Relaxed point defects in Lu2CaRh2Si2Ge (Cmcm)

Each is one defect in a periodic cell, named by the atoms that it adds and removes. Nearby atoms may have rearranged, and its site needn't be the most stable one. Unless it was free, the lattice is the bulk crystal's, which may come from another functional.

One interstitial He atom (Ca10Ge10HeLu20Rh20Si20), relaxed in r2SCAN with the lattice free:
81
Lattice="0 10.4902 0.0002 -10.388 -5.2451 -0.0001 0 -0.0001 13.8165" pbc="T T T"
Si -10.362 -4.097 0.48
Si -8.292 1.14 0.497
Si -4.133 1.138 0.486
Si -6.203 6.383 0.487
Si -2.044 6.386 0.497
Rh -8.284 -3.047 0.974
Rh -10.362 2.235 0.953
Rh -6.207 2.204 0.984
Rh -2.052 2.198 0.973
Rh -4.129 7.45 0.984
Lu -10.362 -0.92 1.521
Lu -6.216 -0.878 1.532
Lu -2.051 -0.873 1.531
Lu -8.285 4.372 1.531
Lu -4.12 4.367 1.532
Ca -10.362 -3.799 3.425
Ge -8.283 -1.697 3.425
Ge -4.141 -1.65 3.425
He -10.362 0.61 3.427
Ca -8.208 1.478 3.425
Ca -4.136 1.452 3.425
Ge -2.053 3.548 3.426
Ge -10.362 3.572 3.425
Ge -6.195 3.595 3.426
Ca -6.2 6.698 3.425
Ca -2.127 6.723 3.425
Lu -10.362 -0.92 5.33
Lu -6.216 -0.878 5.319
Lu -2.051 -0.873 5.32
Lu -8.285 4.372 5.32
Lu -4.12 4.367 5.319
Rh -8.283 -3.047 5.877
Rh -10.362 2.235 5.899
Rh -6.207 2.205 5.867
Rh -2.052 2.199 5.878
Rh -4.128 7.45 5.867
Si -10.362 -4.097 6.371
Si -8.292 1.141 6.355
Si -4.133 1.138 6.364
Si -6.203 6.384 6.364
Si -2.043 6.386 6.355
Si -8.284 -1.165 7.404
Si -4.132 -1.168 7.399
Si -10.362 4.088 7.409
Si -6.204 4.077 7.399
Si -2.052 4.08 7.404
Rh -10.362 -2.227 7.905
Rh -6.207 -2.23 7.893
Rh -8.282 3.021 7.896
Rh -4.129 3.015 7.893
Rh -2.053 8.265 7.896
Lu -2.054 0.847 8.447
Lu -10.362 0.851 8.445
Lu -6.213 0.854 8.44
Lu -8.282 6.093 8.447
Lu -4.123 6.099 8.441
Ge -10.362 -3.598 10.334
Ca -8.284 -1.478 10.334
Ca -4.133 -1.476 10.333
Ge -4.132 1.65 10.334
Ge -8.285 1.654 10.334
Ca -10.362 3.768 10.334
Ca -6.204 3.77 10.334
Ca -2.052 3.767 10.334
Ge -6.204 6.895 10.334
Ge -2.051 6.899 10.334
Lu -2.054 0.847 12.221
Lu -10.362 0.851 12.222
Lu -6.213 0.854 12.227
Lu -8.282 6.092 12.221
Lu -4.123 6.099 12.227
Rh -10.362 -2.227 12.762
Rh -6.207 -2.23 12.774
Rh -8.282 3.02 12.772
Rh -4.129 3.015 12.774
Rh -2.053 8.265 12.772
Si -8.284 -1.165 13.263
Si -4.132 -1.168 13.268
Si -10.362 4.087 13.259
Si -6.204 4.077 13.268
Si -2.052 4.08 13.263
